Relaxed structures: P4/nmm SrHCl(101) on R3m InGaZnO4(11-20)

3 cells of SrHCl(101) on 2 of InGaZnO4(11-20), with [1-1-1] along [1-10-1]; the film is strained by +4.8% and −4.9% in the plane and +0.1% along its normal. The learned potential PET-MAD placed the film on the substrate, for up to three pairs of terminations. DFT then relaxed up to 6 Å on each side of the interface, with the rest of the substrate held and the rest of the film rigid, and the same atoms of each slab alone.

The interface (36 Cl, 22 Ga, 36 H, 22 In, 88 O, 36 Sr and 22 Zn atoms), relaxed in r2SCAN+rVV10:
262
Lattice="1.911 8.5737 0 -11.4659 0 0 0 0 51.84" pbc="T T F"
O -7.577 4.18 6.701
O -1.844 4.18 6.701
O -7.63 7.833 6.731
O -1.897 7.833 6.731
O -5.42 2.14 6.811
O 0.313 2.14 6.811
O -9.683 5.733 6.844
O -3.95 5.733 6.844
In -9.531 3.436 6.958
In -3.798 3.436 6.958
Ga -7.837 6.018 6.972
Ga -2.104 6.018 6.972
Zn -11.1 0.28 7.07
Zn -5.367 0.28 7.07
O -4.706 8.067 8.339
O 1.027 8.067 8.339
O -8.553 2 8.371
O -2.82 2 8.371
In -6.665 3.05 8.372
In -0.932 3.05 8.372
Zn -6.638 8.566 8.353
Zn -0.905 8.566 8.353
O -6.696 6.097 8.516
Ga -4.809 6.088 8.453
O -0.963 6.097 8.516
Ga 0.924 6.088 8.453
O -4.853 4.138 8.685
O 0.88 4.138 8.685
O -5.755 1.94 10.101
O -0.022 1.94 10.101
In -9.554 2.963 10.128
In -3.821 2.963 10.128
O -7.678 4.095 10.095
O -1.945 4.095 10.095
Ga -7.65 6.053 10.132
Ga -1.917 6.053 10.132
O -9.55 6.177 10.11
O -3.817 6.177 10.11
O -7.597 8.072 10.065
O -1.864 8.072 10.065
Zn -9.534 8.552 10.121
Zn -3.801 8.552 10.121
Zn -8.599 0.006 11.758
Zn -2.867 0.006 11.758
O -8.599 1.974 11.758
O -2.867 1.974 11.758
In -6.688 3.033 11.758
In -0.956 3.033 11.758
O -10.51 4.107 11.758
O -4.777 4.107 11.758
O -6.688 6.074 11.758
Ga -4.777 6.055 11.758
O -0.956 6.074 11.758
Ga 0.956 6.055 11.758
O -4.777 8.024 11.758
O 0.956 8.024 11.758
Zn -5.733 0.006 13.413
Zn 0 0.006 13.413
O -5.733 1.974 13.413
O 0 1.974 13.413
In -9.555 3.033 13.413
In -3.822 3.033 13.413
O -7.644 4.107 13.413
O -1.911 4.107 13.413
O -9.555 6.074 13.413
Ga -7.644 6.055 13.413
O -3.822 6.074 13.413
Ga -1.911 6.055 13.413
O -7.644 8.024 13.413
O -1.911 8.024 13.413
Zn -8.599 0.006 15.068
Zn -2.867 0.006 15.068
O -8.599 1.974 15.068
O -2.867 1.974 15.068
In -6.688 3.033 15.068
In -0.956 3.033 15.068
O -10.51 4.107 15.068
O -4.777 4.107 15.068
O -6.688 6.074 15.068
Ga -4.777 6.055 15.068
O -0.956 6.074 15.068
Ga 0.956 6.055 15.068
O -4.777 8.024 15.068
O 0.956 8.024 15.068
Zn -5.733 0.006 16.723
Zn 0 0.006 16.723
O -5.733 1.974 16.723
O 0 1.974 16.723
In -9.555 3.033 16.723
In -3.822 3.033 16.723
O -7.644 4.107 16.723
O -1.911 4.107 16.723
O -9.555 6.074 16.723
Ga -7.644 6.055 16.723
O -3.822 6.074 16.723
Ga -1.911 6.055 16.723
O -7.644 8.024 16.723
O -1.911 8.024 16.723
Zn -8.599 0.006 18.378
Zn -2.867 0.006 18.378
O -8.599 1.974 18.378
O -2.867 1.974 18.378
In -6.688 3.033 18.378
In -0.956 3.033 18.378
O -10.51 4.107 18.378
O -4.777 4.107 18.378
O -6.688 6.074 18.378
Ga -4.777 6.055 18.378
O -0.956 6.074 18.378
Ga 0.956 6.055 18.378
O -4.777 8.024 18.378
O 0.956 8.024 18.378
Zn -0.012 0.001 20.013
O -5.72 1.933 19.979
In -9.584 2.976 20.004
In -3.796 2.99 19.988
O -7.698 4.103 19.998
O -9.572 6.132 20.05
Ga -7.665 6.061 19.996
O -3.797 6.177 20.021
O -7.646 8.05 20.037
Zn -3.785 8.54 20.024
O -0.041 1.963 20.066
O -1.909 4.109 20.07
Ga -1.895 6.054 20.051
O -1.85 8.043 20.074
O -4.835 4.166 21.438
O 0.884 4.135 21.545
In -6.682 3.012 21.596
O -6.67 6.119 21.598
O -8.611 1.974 21.718
O -2.849 2.009 21.744
Ga -4.76 6.098 21.695
O -0.989 6.098 21.738
Ga 0.913 6.082 21.726
O 0.962 8.037 21.733
Zn -6.672 8.562 21.721
Zn -2.895 0.018 21.798
In -0.948 3.034 21.815
O -4.737 8.056 21.76
Zn -11.195 0.193 23.046
In -3.825 3.396 23.113
O -5.59 2.149 23.203
In -9.54 3.335 23.191
O -7.556 4.105 23.205
Ga -7.746 6.013 23.162
Zn -5.7 0.194 23.3
O -3.877 5.765 23.329
O 0.254 2.068 23.414
O -9.63 5.792 23.364
Ga -1.99 6.039 23.375
O -7.612 7.881 23.365
O -2.002 7.992 23.405
O -1.867 4.091 23.512
H -6.185 0.211 24.924
H -1.184 6.12 24.911
H -9.36 3.358 25.079
Cl 0.903 8.387 25.07
Sr -6.838 2.763 25.246
Cl -3.998 2.684 25.544
Cl -7.078 5.635 25.453
Sr -1.776 8.443 25.819
Sr -9.955 5.746 25.889
Sr -10.753 1.756 26.231
Sr -2.275 4.634 26.456
Sr -5.488 7.587 26.54
H -8.338 1.262 26.587
H 0.02 4.04 26.776
H -3.192 6.848 26.863
Cl -8.372 7.654 27.698
Cl -1.918 1.785 27.752
Cl -5.091 4.754 27.815
Cl -5.463 1.11 28.132
Cl -0.336 6.857 28.107
Cl -8.625 4.107 28.186
H -10.538 1.888 28.785
H -2.217 4.693 28.866
H -5.493 7.626 28.902
Sr -8.232 1.336 29.442
Sr 0.1 4.106 29.473
Sr -3.128 6.96 29.495
Sr -0.522 0.25 29.9
Sr -3.725 3.082 29.891
Sr -6.913 5.955 29.901
H -1.367 2.523 30.575
H -4.552 5.381 30.575
H -7.737 8.239 30.575
Cl -3.344 0.295 31.12
Cl -6.529 3.153 31.12
Cl -9.714 6.011 31.12
Cl -9.913 2.582 31.787
Cl -1.632 5.439 31.787
Cl -4.817 8.297 31.787
H -0.432 0.363 32.34
H -3.617 3.221 32.34
H -6.802 6.079 32.34
Sr -1.255 2.661 33.022
Sr -4.44 5.519 33.022
Sr -7.625 8.377 33.022
Sr -5.037 1.608 33.416
Sr -8.221 4.466 33.416
Sr 0.059 7.324 33.416
H -2.678 1.053 34.101
H -5.863 3.911 34.101
H -9.048 6.769 34.101
Cl -7.84 1.683 34.646
Cl 0.441 4.541 34.646
Cl -2.744 7.399 34.646
Cl 0.243 1.112 35.313
Cl -2.942 3.97 35.313
Cl -6.127 6.827 35.313
H -4.927 1.751 35.866
H -8.112 4.609 35.866
H 0.169 7.467 35.866
Sr -2.566 1.191 36.547
Sr -5.75 4.049 36.547
Sr -8.935 6.907 36.547
Sr -6.347 0.138 36.942
Sr -9.532 2.996 36.942
Sr -1.251 5.854 36.942
H -7.173 2.441 37.626
H 1.108 5.299 37.626
H -2.077 8.157 37.626
Cl -9.15 0.213 38.172
Cl -0.869 3.071 38.172
Cl -4.054 5.929 38.172
Cl -4.253 2.5 38.839
Cl -7.438 5.358 38.839
Cl 0.843 8.215 38.839
H -6.238 0.281 39.392
H -9.423 3.139 39.392
H -1.142 5.997 39.392
Sr -7.065 2.561 40.069
Sr -10.25 5.419 40.069
Sr -1.969 8.277 40.069
Sr -10.859 1.52 40.505
Sr -2.578 4.378 40.505
Sr -5.763 7.236 40.505
H -8.512 0.94 41.124
H -0.232 3.798 41.124
H -3.417 6.655 41.124
Cl -2.192 1.597 41.734
Cl -5.377 4.455 41.734
Cl -8.562 7.312 41.734
Cl -5.604 0.981 42.287
Cl -8.789 3.839 42.287
Cl -0.508 6.697 42.287
H -10.762 1.629 43.049
H -2.481 4.487 43.049
H -5.666 7.345 43.049
Sr -8.413 1.044 43.542
Sr -0.132 3.902 43.542
Sr -3.317 6.76 43.542
Sr -3.973 2.812 44.129
Sr -7.158 5.67 44.129
Sr 1.123 8.528 44.129
H -1.528 2.346 44.74
H -4.713 5.204 44.74
H -7.898 8.062 44.74
Cl -3.613 0.005 45.152
Cl -6.798 2.863 45.152
Cl -9.983 5.721 45.152

The strained slab of P4/nmm SrHCl(101) alone (36 Cl, 36 H and 36 Sr atoms), relaxed in r2SCAN+rVV10:
108
Lattice="1.911 8.5737 0 -11.4659 0 0 0 0 33.6" pbc="T T F"
Cl -3.961 2.813 6.638
Cl -7.148 5.67 6.639
Cl 1.133 8.529 6.638
H -6.067 0.459 7.034
H -9.25 3.319 7.044
H -0.97 6.177 7.04
Sr -3.597 0.013 7.668
Sr -6.783 2.869 7.668
Sr -9.966 5.73 7.67
Sr -10.637 1.768 8.245
Sr -2.356 4.626 8.245
Sr -5.54 7.484 8.245
H -8.293 1.18 8.726
H -0.011 4.039 8.725
H -3.196 6.896 8.726
Cl -1.985 1.823 9.49
Cl -5.169 4.681 9.489
Cl -8.352 7.541 9.491
Cl -5.395 1.21 10.037
Cl -8.581 4.067 10.034
Cl -0.3 6.924 10.036
H -10.546 1.863 10.66
H -2.266 4.721 10.66
H -5.452 7.578 10.66
Sr -8.193 1.286 11.296
Sr 0.087 4.144 11.296
Sr -3.098 7.003 11.296
Sr -0.534 0.237 11.72
Sr -3.719 3.095 11.72
Sr -6.904 5.953 11.72
H -1.362 2.524 12.394
H -4.547 5.382 12.394
H -7.732 8.239 12.394
Cl -3.339 0.296 12.939
Cl -6.524 3.154 12.939
Cl -9.709 6.012 12.939
Cl -9.907 2.582 13.606
Cl -1.626 5.44 13.606
Cl -4.811 8.298 13.606
H -0.426 0.364 14.159
H -3.611 3.222 14.159
H -6.796 6.08 14.159
Sr -1.25 2.662 14.841
Sr -4.434 5.52 14.841
Sr -7.62 8.378 14.841
Sr -5.031 1.609 15.235
Sr -8.216 4.466 15.235
Sr 0.065 7.324 15.235
H -2.672 1.054 15.92
H -5.857 3.912 15.92
H -9.042 6.77 15.92
Cl -7.834 1.684 16.465
Cl 0.446 4.542 16.465
Cl -2.738 7.4 16.465
Cl 0.248 1.112 17.132
Cl -2.937 3.97 17.132
Cl -6.122 6.828 17.132
H -4.922 1.752 17.685
H -8.107 4.61 17.685
H 0.174 7.468 17.685
Sr -2.56 1.192 18.366
Sr -5.745 4.05 18.366
Sr -8.93 6.908 18.366
Sr -6.341 0.139 18.761
Sr -9.527 2.997 18.761
Sr -1.246 5.854 18.761
H -7.168 2.442 19.445
H 1.113 5.3 19.445
H -2.072 8.158 19.445
Cl -9.145 0.214 19.991
Cl -0.864 3.072 19.991
Cl -4.049 5.93 19.991
Cl -4.247 2.5 20.658
Cl -7.432 5.358 20.658
Cl 0.849 8.216 20.658
H -6.232 0.282 21.211
H -9.417 3.14 21.211
H -1.136 5.998 21.211
Sr -7.06 2.562 21.888
Sr -10.245 5.42 21.888
Sr -1.964 8.278 21.888
Sr -10.854 1.521 22.324
Sr -2.573 4.379 22.324
Sr -5.758 7.237 22.324
H -8.507 0.941 22.943
H -0.226 3.798 22.943
H -3.411 6.656 22.943
Cl -2.187 1.597 23.553
Cl -5.372 4.455 23.553
Cl -8.556 7.313 23.553
Cl -5.598 0.982 24.106
Cl -8.783 3.839 24.106
Cl -0.502 6.697 24.106
H -10.756 1.63 24.868
H -2.476 4.488 24.868
H -5.661 7.346 24.868
Sr -8.408 1.044 25.362
Sr -0.127 3.902 25.362
Sr -3.312 6.76 25.362
Sr -3.968 2.813 25.948
Sr -7.153 5.671 25.948
Sr 1.128 8.529 25.948
H -1.522 2.347 26.559
H -4.707 5.205 26.559
H -7.892 8.062 26.559
Cl -3.607 0.006 26.971
Cl -6.792 2.864 26.971
Cl -9.977 5.721 26.971
